Relaxed structures from a DFT study of Rh on Cu's site at the 1/2⟨110⟩ 60° dislocation in Cu (Fm-3m)

They can include metastable forms and reference structures, such as a clean host or a free molecule. Learned potentials proposed many of the starting structures, and made any amorphous part.

The defect in the dipole's cell (Cu629Rh), relaxed in PBEsol with the first 423 atoms held:
630
Lattice="38.3183 0 -0.6299 1.134 24.7042 0.6525 0 0 7.559" pbc="T T T"
Cu 37.302 9.267 -0.253
Cu 34.447 11.239 -0.177
Cu 25.798 4.902 -0.086
Cu 21.376 4.965 -0.121
Cu 16.905 5.121 -0.135
Cu 22.924 6.986 -0.073
Cu 27.272 6.958 -0.053
Cu 31.613 7.018 -0.056
Cu 18.603 7.118 -0.092
Cu 35.933 7.139 -0.117
Cu 33.022 9.123 -0.106
Cu 36.321 1.027 0.007
Cu 33.232 2.956 -0.027
Cu 37.722 3.107 0.033
Cu 30.205 4.933 -0.049
Cu 34.618 5.036 -0.019
Cu 24.434 9.028 -0.037
Cu 28.729 9.04 -0.048
Cu 20.152 9.137 -0.045
Cu 1.882 7.311 0.271
Cu 36.044 23.65 0.636
Cu 2.519 1.179 0.718
Cu 0.779 5.183 0.729
Cu 37.773 19.651 0.664
Cu 39.147 21.733 0.676
Cu 3.948 3.23 0.837
Cu 36.519 17.538 0.844
Cu 7.054 1.239 0.867
Cu 38.01 13.446 0.908
Cu 16.083 1.089 0.986
Cu 11.574 1.232 0.953
Cu 8.514 3.272 1.002
Cu 5.376 5.264 1.049
Cu 36.582 11.314 0.997
Cu 17.604 3.058 1.067
Cu 13.071 3.241 1.051
Cu 19.151 5.034 1.129
Cu 14.624 5.216 1.125
Cu 9.965 5.306 1.124
Cu 38.073 7.225 1.056
Cu 35.164 9.186 1.094
Cu 34.068 0.947 1.237
Cu 23.59 4.921 1.154
Cu 28.002 4.907 1.194
Cu 32.408 4.977 1.225
Cu 20.756 7.04 1.176
Cu 25.098 6.959 1.198
Cu 29.444 6.98 1.209
Cu 33.777 7.071 1.185
Cu 16.478 7.215 1.163
Cu 8.213 7.37 1.197
Cu 12.332 7.409 1.169
Cu 26.582 9.021 1.222
Cu 22.288 9.067 1.22
Cu 30.876 9.075 1.191
Cu 18.027 9.23 1.212
Cu 13.807 9.441 1.219
Cu 9.595 9.493 1.25
Cu 32.311 11.181 1.15
Cu 35.471 3.026 1.258
Cu 36.843 5.107 1.274
Cu 5.38 9.435 1.33
Cu 19.519 11.247 1.256
Cu 6.79 11.538 1.327
Cu 15.279 11.455 1.26
Cu 11.032 11.574 1.276
Cu 16.753 13.47 1.3
Cu 8.23 13.638 1.325
Cu 12.496 13.624 1.302
Cu 9.696 15.72 1.333
Cu 13.987 15.659 1.337
Cu 6.839 17.767 1.347
Cu 3.883 19.775 1.335
Cu 2.234 23.81 1.326
Cu 4.005 7.338 1.35
Cu 2.533 11.462 1.442
Cu 3.964 13.57 1.393
Cu 1.111 15.571 1.445
Cu 5.401 15.675 1.358
Cu 2.503 17.683 1.365
Cu 15.524 17.684 1.382
Cu 11.186 17.778 1.36
Cu 8.288 19.837 1.367
Cu 12.703 19.811 1.406
Cu 5.296 21.849 1.355
Cu 9.753 21.882 1.421
Cu 6.732 23.905 1.412
Cu 1.119 9.351 1.524
Cu 14.21 21.822 1.469
Cu 15.713 23.815 1.548
Cu 11.227 23.913 1.505
Cu 0.26 1.11 1.93
Cu 36.899 21.653 1.904
Cu 38.3 23.733 1.927
Cu 1.669 3.186 1.986
Cu 38.663 17.619 2.031
Cu 4.785 1.219 2.052
Cu 9.318 1.248 2.18
Cu 13.827 1.177 2.232
Cu 6.231 3.251 2.2
Cu 3.078 5.236 2.17
Cu 38.716 11.397 2.162
Cu 37.29 15.494 2.156
Cu 15.343 3.156 2.32
Cu 10.794 3.279 2.294
Cu 37.302 9.267 2.267
Cu 34.447 11.239 2.343
Cu 35.876 13.363 2.262
Cu 25.798 4.902 2.434
Cu 21.376 4.965 2.399
Cu 16.905 5.121 2.384
Cu 7.662 5.286 2.365
Cu 12.299 5.29 2.387
Cu 22.924 6.986 2.447
Cu 18.603 7.118 2.427
Cu 35.933 7.139 2.403
Cu 14.389 7.326 2.424
Cu 10.282 7.41 2.438
Cu 33.022 9.123 2.414
Cu 36.321 1.027 2.526
Cu 33.232 2.956 2.492
Cu 30.205 4.933 2.47
Cu 34.618 5.036 2.501
Cu 27.272 6.958 2.466
Cu 31.613 7.018 2.463
Cu 6.117 7.343 2.503
Cu 24.434 9.028 2.483
Cu 28.729 9.04 2.472
Cu 20.152 9.137 2.475
Cu 15.915 9.339 2.473
Cu 7.49 9.461 2.54
Cu 11.7 9.499 2.49
Cu 17.398 11.351 2.517
Cu 13.156 11.537 2.525
Cu 37.722 3.107 2.552
Cu 4.665 11.505 2.634
Cu 8.911 11.566 2.556
Cu 6.098 13.609 2.611
Cu 10.362 13.648 2.569
Cu 14.627 13.561 2.56
Cu 16.121 15.583 2.602
Cu 7.548 15.706 2.6
Cu 11.843 15.705 2.593
Cu 4.669 17.732 2.61
Cu 13.359 17.744 2.632
Cu 9.011 17.784 2.611
Cu 1.675 19.72 2.579
Cu 6.086 19.815 2.609
Cu 10.493 19.836 2.647
Cu 3.066 21.799 2.589
Cu 7.524 21.876 2.647
Cu 4.482 23.87 2.623
Cu 3.256 9.406 2.669
Cu 1.828 13.517 2.715
Cu 3.254 15.63 2.651
Cu 14.919 19.76 2.68
Cu 16.449 21.751 2.742
Cu 11.98 21.866 2.709
Cu 8.982 23.918 2.724
Cu 1.882 7.311 2.79
Cu 13.468 23.881 2.791
Cu 2.519 1.179 3.238
Cu 0.779 5.183 3.249
Cu 37.773 19.651 3.183
Cu 39.147 21.733 3.195
Cu 36.044 23.65 3.156
Cu 7.054 1.239 3.387
Cu 3.948 3.23 3.357
Cu 38.01 13.446 3.427
Cu 36.519 17.538 3.364
Cu 16.083 1.089 3.505
Cu 11.574 1.232 3.472
Cu 8.514 3.272 3.521
Cu 36.582 11.314 3.517
Cu 17.604 3.058 3.587
Cu 13.071 3.241 3.571
Cu 19.151 5.034 3.649
Cu 14.624 5.216 3.644
Cu 5.376 5.264 3.569
Cu 9.965 5.306 3.644
Cu 38.073 7.225 3.576
Cu 35.164 9.186 3.614
Cu 23.59 4.921 3.674
Cu 28.002 4.907 3.713
Cu 32.408 4.977 3.744
Cu 20.756 7.04 3.696
Cu 25.098 6.959 3.718
Cu 29.444 6.98 3.729
Cu 33.777 7.071 3.705
Cu 16.478 7.215 3.683
Cu 8.213 7.37 3.717
Cu 12.332 7.409 3.689
Cu 26.582 9.021 3.741
Cu 22.288 9.067 3.739
Cu 30.876 9.075 3.711
Cu 18.027 9.23 3.732
Cu 13.807 9.441 3.739
Cu 32.311 11.181 3.669
Cu 34.068 0.947 3.757
Cu 35.471 3.026 3.777
Cu 36.843 5.107 3.793
Cu 5.38 9.435 3.849
Cu 9.595 9.493 3.769
Cu 19.519 11.247 3.776
Cu 6.79 11.538 3.847
Cu 15.279 11.455 3.779
Cu 11.032 11.574 3.796
Cu 16.753 13.47 3.819
Cu 8.23 13.638 3.844
Cu 12.496 13.624 3.822
Cu 2.234 23.81 3.846
Cu 4.005 7.338 3.87
Cu 3.964 13.57 3.913
Cu 5.401 15.675 3.878
Cu 9.696 15.72 3.853
Cu 13.987 15.659 3.857
Cu 2.503 17.683 3.885
Cu 15.524 17.684 3.902
Cu 6.839 17.767 3.866
Cu 11.186 17.778 3.88
Cu 3.883 19.775 3.854
Cu 8.288 19.837 3.887
Cu 12.703 19.811 3.925
Cu 5.296 21.849 3.875
Cu 9.753 21.882 3.941
Cu 6.732 23.905 3.932
Cu 1.119 9.351 4.043
Cu 2.533 11.462 3.961
Cu 1.111 15.571 3.965
Cu 14.21 21.822 3.989
Cu 11.227 23.913 4.024
Cu 15.713 23.815 4.068
Cu 0.26 1.11 4.449
Cu 36.899 21.653 4.424
Cu 38.3 23.733 4.447
Cu 1.669 3.186 4.505
Cu 38.663 17.619 4.55
Cu 4.785 1.219 4.571
Cu 9.318 1.248 4.7
Cu 6.231 3.251 4.719
Cu 3.078 5.236 4.69
Cu 38.716 11.397 4.681
Cu 37.29 15.494 4.676
Cu 13.827 1.177 4.751
Cu 15.343 3.156 4.84
Cu 10.794 3.279 4.814
Cu 37.302 9.267 4.786
Cu 35.876 13.363 4.781
Cu 21.376 4.965 4.919
Cu 16.905 5.121 4.904
Cu 7.662 5.286 4.885
Cu 12.299 5.29 4.907
Cu 18.603 7.118 4.947
Cu 35.933 7.139 4.922
Cu 14.389 7.326 4.943
Cu 33.022 9.123 4.934
Cu 34.447 11.239 4.862
Cu 36.321 1.027 5.046
Cu 33.232 2.956 5.012
Cu 25.798 4.902 4.953
Cu 30.205 4.933 4.99
Cu 34.618 5.036 5.02
Cu 22.924 6.986 4.966
Cu 27.272 6.958 4.986
Cu 31.613 7.018 4.983
Cu 6.117 7.343 5.022
Cu 10.282 7.41 4.958
Cu 24.434 9.028 5.003
Cu 28.729 9.04 4.992
Cu 20.152 9.137 4.994
Cu 15.915 9.339 4.992
Cu 11.7 9.499 5.01
Cu 17.398 11.351 5.037
Cu 13.156 11.537 5.045
Cu 37.722 3.107 5.072
Cu 7.49 9.461 5.06
Cu 8.911 11.566 5.076
Cu 6.098 13.609 5.131
Cu 10.362 13.648 5.089
Cu 14.627 13.561 5.08
Cu 16.121 15.583 5.122
Cu 7.548 15.706 5.12
Cu 11.843 15.705 5.113
Cu 4.669 17.732 5.129
Cu 9.011 17.784 5.13
Cu 1.675 19.72 5.099
Cu 6.086 19.815 5.129
Cu 3.066 21.799 5.109
Cu 4.482 23.87 5.142
Cu 3.256 9.406 5.188
Cu 4.665 11.505 5.153
Cu 1.828 13.517 5.234
Cu 3.254 15.63 5.17
Cu 13.359 17.744 5.151
Cu 10.493 19.836 5.167
Cu 14.919 19.76 5.199
Cu 7.524 21.876 5.167
Cu 11.98 21.866 5.229
Cu 8.982 23.918 5.244
Cu 1.882 7.311 5.31
Cu 16.449 21.751 5.262
Cu 13.468 23.881 5.311
Cu 37.773 19.651 5.703
Cu 39.147 21.733 5.715
Cu 36.044 23.65 5.675
Cu 2.519 1.179 5.758
Cu 0.779 5.183 5.768
Cu 7.054 1.239 5.907
Cu 3.948 3.23 5.877
Cu 38.01 13.446 5.947
Cu 36.519 17.538 5.883
Cu 16.083 1.089 6.025
Cu 11.574 1.232 5.992
Cu 8.514 3.272 6.041
Cu 36.582 11.314 6.036
Cu 17.604 3.058 6.107
Cu 13.071 3.241 6.09
Cu 5.376 5.264 6.088
Cu 38.073 7.225 6.096
Cu 35.164 9.186 6.133
Cu 23.59 4.921 6.194
Cu 28.002 4.907 6.233
Cu 19.151 5.034 6.168
Cu 14.624 5.216 6.164
Cu 9.965 5.306 6.164
Cu 20.756 7.04 6.215
Cu 25.098 6.959 6.237
Cu 29.444 6.98 6.249
Cu 33.777 7.071 6.224
Cu 16.478 7.215 6.202
Cu 8.213 7.37 6.236
Cu 12.332 7.409 6.209
Cu 30.876 9.075 6.231
Cu 32.311 11.181 6.189
Cu 34.068 0.947 6.277
Cu 35.471 3.026 6.297
Cu 32.408 4.977 6.264
Cu 36.843 5.107 6.313
Cu 26.582 9.021 6.261
Cu 22.288 9.067 6.259
Cu 18.027 9.23 6.251
Cu 13.807 9.441 6.258
Cu 9.595 9.493 6.289
Cu 19.519 11.247 6.296
Cu 15.279 11.455 6.299
Cu 11.032 11.574 6.316
Cu 16.753 13.47 6.339
Cu 12.496 13.624 6.342
Cu 4.005 7.338 6.389
Cu 5.38 9.435 6.369
Cu 6.79 11.538 6.367
Cu 3.964 13.57 6.433
Cu 8.23 13.638 6.364
Cu 5.401 15.675 6.397
Cu 9.696 15.72 6.373
Cu 13.987 15.659 6.377
Cu 2.503 17.683 6.404
Cu 15.524 17.684 6.422
Cu 6.839 17.767 6.386
Cu 11.186 17.778 6.4
Cu 3.883 19.775 6.374
Cu 8.288 19.837 6.406
Cu 12.703 19.811 6.445
Cu 5.296 21.849 6.395
Cu 2.234 23.81 6.365
Cu 2.533 11.462 6.481
Cu 1.111 15.571 6.484
Cu 14.21 21.822 6.509
Cu 9.753 21.882 6.461
Cu 6.732 23.905 6.452
Cu 11.227 23.913 6.544
Cu 1.119 9.351 6.563
Cu 15.713 23.815 6.588
Cu 36.899 21.653 6.944
Cu 0.26 1.11 6.969
Cu 1.669 3.186 7.025
Cu 38.3 23.733 6.966
Cu 4.785 1.219 7.091
Cu 38.663 17.619 7.07
Cu 9.318 1.248 7.22
Cu 6.231 3.251 7.239
Cu 3.078 5.236 7.209
Cu 38.716 11.397 7.201
Cu 37.29 15.494 7.196
Cu 13.827 1.177 7.271
Cu 10.794 3.279 7.334
Cu 35.876 13.363 7.301
Cu 15.343 3.156 7.359
Cu 7.662 5.286 7.405
Cu 12.299 5.29 7.426
Cu 6.117 7.343 7.542
Cu 14.389 7.326 7.463
Cu 10.282 7.41 7.478
Cu 15.915 9.339 7.512
Cu 11.7 9.499 7.53
Cu 7.49 9.461 7.58
Cu 17.398 11.351 7.556
Cu 13.156 11.537 7.565
Cu 8.911 11.566 7.595
Cu 10.362 13.648 7.61
Cu 14.627 13.561 7.599
Cu 16.121 15.583 7.641
Cu 7.548 15.706 7.64
Cu 11.843 15.705 7.633
Cu 4.669 17.732 7.649
Cu 1.675 19.72 7.619
Cu 6.086 19.815 7.648
Cu 3.066 21.799 7.628
Cu 3.256 9.406 7.708
Cu 4.665 11.505 7.673
Cu 6.098 13.609 7.651
Cu 3.254 15.63 7.69
Cu 13.359 17.744 7.671
Cu 9.011 17.784 7.651
Cu 10.493 19.836 7.686
Cu 14.919 19.76 7.72
Cu 7.524 21.876 7.688
Cu 11.98 21.866 7.75
Cu 4.482 23.87 7.662
Cu 1.828 13.517 7.754
Cu 16.449 21.751 7.781
Cu 8.982 23.918 7.763
Cu 13.468 23.881 7.83
Cu 18.337 0.994 -0.264
Cu 27.32 0.824 -0.155
Cu 22.83 0.852 -0.232
Cu 19.85 2.972 -0.185
Cu 31.819 0.884 -0.056
Cu 24.317 2.869 -0.147
Cu 28.772 2.868 -0.082
Cu 30.177 11.138 -0.063
Cu 31.609 13.244 -0.091
Cu 25.912 11.087 -0.015
Cu 21.644 11.161 -0.005
Cu 23.114 13.188 0.028
Cu 27.363 13.168 -0.006
Cu 28.782 15.282 0.007
Cu 30.155 17.4 0.034
Cu 24.568 15.225 0.063
Cu 25.99 17.276 0.128
Cu 21.88 17.395 0.13
Cu 23.988 19.452 0.176
Cu 28.655 19.462 0.199
Cu 25.502 21.474 0.271
Cu 22.471 23.552 0.324
Cu 33.242 19.516 0.438
Cu 30.081 21.498 0.381
Cu 26.986 23.497 0.387
Cu 31.523 23.531 0.527
Cu 34.637 21.572 0.591
Cu 20.586 0.91 1.007
Cu 35.156 15.408 1.004
Cu 25.073 0.823 1.06
Cu 22.086 2.909 1.088
Cu 26.544 2.857 1.143
Cu 33.742 13.292 1.095
Cu 29.566 0.838 1.158
Cu 31 2.9 1.208
Cu 28.045 11.103 1.226
Cu 29.483 13.208 1.221
Cu 30.893 15.312 1.212
Cu 32.266 17.406 1.169
Cu 23.776 11.105 1.253
Cu 25.239 13.154 1.277
Cu 20.992 13.266 1.295
Cu 26.679 15.226 1.305
Cu 22.463 15.284 1.334
Cu 18.245 15.486 1.345
Cu 23.935 17.324 1.383
Cu 28.059 17.378 1.352
Cu 19.796 17.501 1.394
Cu 21.675 19.508 1.429
Cu 17.145 19.686 1.429
Cu 26.321 19.422 1.454
Cu 30.93 19.483 1.53
Cu 23.221 21.495 1.506
Cu 18.696 21.66 1.49
Cu 27.783 21.463 1.565
Cu 24.724 23.504 1.606
Cu 20.216 23.632 1.571
Cu 29.245 23.499 1.706
Cu 32.359 21.517 1.752
Cu 35.53 19.576 1.856
Cu 33.784 23.576 1.853
Cu 34.391 17.447 2.241
Cu 22.828 0.857 2.285
Cu 18.337 0.994 2.256
Cu 19.851 2.971 2.335
Cu 27.317 0.819 2.364
Cu 24.317 2.869 2.372
Cu 28.772 2.867 2.438
Cu 31.61 13.243 2.428
Cu 33.02 15.345 2.382
Cu 31.817 0.881 2.464
Cu 25.912 11.085 2.504
Cu 30.177 11.138 2.456
Cu 21.645 11.163 2.515
Cu 23.115 13.192 2.548
Cu 27.364 13.165 2.516
Cu 28.781 15.286 2.526
Cu 18.874 13.366 2.559
Cu 24.57 15.233 2.581
Cu 20.357 15.38 2.602
Cu 25.986 17.308 2.631
Cu 30.155 17.401 2.555
Cu 21.881 17.397 2.651
Cu 17.673 17.6 2.65
Cu 23.985 19.444 2.686
Cu 28.639 19.456 2.719
Cu 19.395 19.597 2.692
Cu 25.498 21.456 2.783
Cu 20.952 21.567 2.757
Cu 22.468 23.555 2.844
Cu 17.963 23.727 2.821
Cu 30.067 21.489 2.9
Cu 26.981 23.484 2.906
Cu 33.237 19.515 2.955
Cu 31.517 23.525 3.045
Cu 34.638 21.572 3.11
Cu 20.586 0.91 3.529
Cu 35.156 15.408 3.523
Cu 25.073 0.824 3.577
Cu 22.087 2.908 3.609
Cu 33.742 13.293 3.614
Cu 29.566 0.838 3.677
Cu 26.544 2.857 3.663
Cu 31 2.9 3.727
Cu 28.046 11.102 3.747
Cu 29.483 13.209 3.739
Cu 30.894 15.31 3.731
Cu 32.268 17.403 3.687
Cu 23.777 11.106 3.772
Cu 25.24 13.156 3.794
Cu 20.992 13.265 3.815
Cu 26.679 15.233 3.819
Cu 22.463 15.285 3.855
Cu 18.245 15.486 3.864
Cu 23.936 17.326 3.905
Cu 28.06 17.372 3.868
Cu 19.796 17.501 3.912
Cu 26.321 19.417 3.925
Cu 17.146 19.686 3.948
Cu 21.676 19.508 3.952
Cu 23.219 21.497 4.022
Cu 18.696 21.661 4.011
Cu 30.935 19.481 4.051
Cu 27.777 21.456 4.089
Cu 24.72 23.514 4.12
Cu 20.216 23.632 4.092
Cu 29.243 23.497 4.227
Cu 32.361 21.516 4.269
Cu 35.528 19.576 4.375
Cu 33.785 23.576 4.372
Cu 22.83 0.854 4.807
Cu 18.337 0.994 4.776
Cu 34.391 17.447 4.762
Cu 27.319 0.824 4.883
Cu 24.317 2.87 4.891
Cu 19.85 2.972 4.855
Cu 31.609 13.244 4.949
Cu 33.02 15.344 4.902
Cu 31.819 0.883 4.983
Cu 28.772 2.868 4.957
Cu 25.912 11.087 5.023
Cu 30.177 11.139 4.976
Cu 21.644 11.161 5.035
Cu 27.363 13.169 5.034
Cu 28.782 15.281 5.046
Cu 23.114 13.189 5.068
Cu 18.873 13.365 5.078
Cu 24.569 15.228 5.1
Cu 20.356 15.379 5.122
Cu 25.991 17.287 5.138
Cu 30.158 17.396 5.074
Cu 21.881 17.395 5.171
Cu 17.675 17.601 5.169
Cu 23.991 19.454 5.199
Cu 28.664 19.456 5.237
Cu 19.392 19.598 5.213
Cu 25.49 21.49 5.29
Cu 20.957 21.566 5.277
Cu 17.962 23.727 5.341
Cu 30.082 21.494 5.418
Cu 26.983 23.497 5.423
Cu 22.471 23.553 5.364
Cu 33.243 19.515 5.476
Cu 34.638 21.572 5.629
Cu 31.523 23.529 5.565
Cu 20.586 0.91 6.047
Cu 35.156 15.408 6.043
Cu 25.073 0.827 6.098
Cu 22.087 2.906 6.129
Cu 33.742 13.292 6.134
Cu 29.573 0.845 6.197
Cu 26.545 2.858 6.183
Cu 31.002 2.903 6.247
Cu 32.269 17.403 6.207
Cu 23.777 11.105 6.291
Cu 28.045 11.103 6.266
Cu 25.24 13.155 6.315
Cu 29.483 13.206 6.26
Cu 20.993 13.268 6.335
Cu 26.678 15.232 6.34
Cu 30.893 15.311 6.251
Cu 22.467 15.29 6.374
Cu 18.245 15.486 6.384
Cu 23.946 17.341 6.424
Cu 28.059 17.365 6.389
Cu 19.796 17.501 6.432
Rh 26.336 19.425 6.468
Cu 21.679 19.507 6.47
Cu 17.144 19.686 6.468
Cu 23.225 21.494 6.544
Cu 18.696 21.661 6.53
Cu 30.945 19.483 6.573
Cu 27.813 21.498 6.607
Cu 24.723 23.511 6.646
Cu 20.216 23.633 6.611
Cu 29.258 23.512 6.747
Cu 32.364 21.519 6.79
Cu 35.529 19.576 6.895
Cu 33.786 23.577 6.892
Cu 34.391 17.448 7.282
Cu 33.02 15.345 7.422
Cu 18.873 13.365 7.598
Cu 20.356 15.379 7.641
Cu 17.675 17.601 7.69
Cu 19.392 19.598 7.73
Cu 20.957 21.566 7.795
Cu 17.962 23.727 7.861
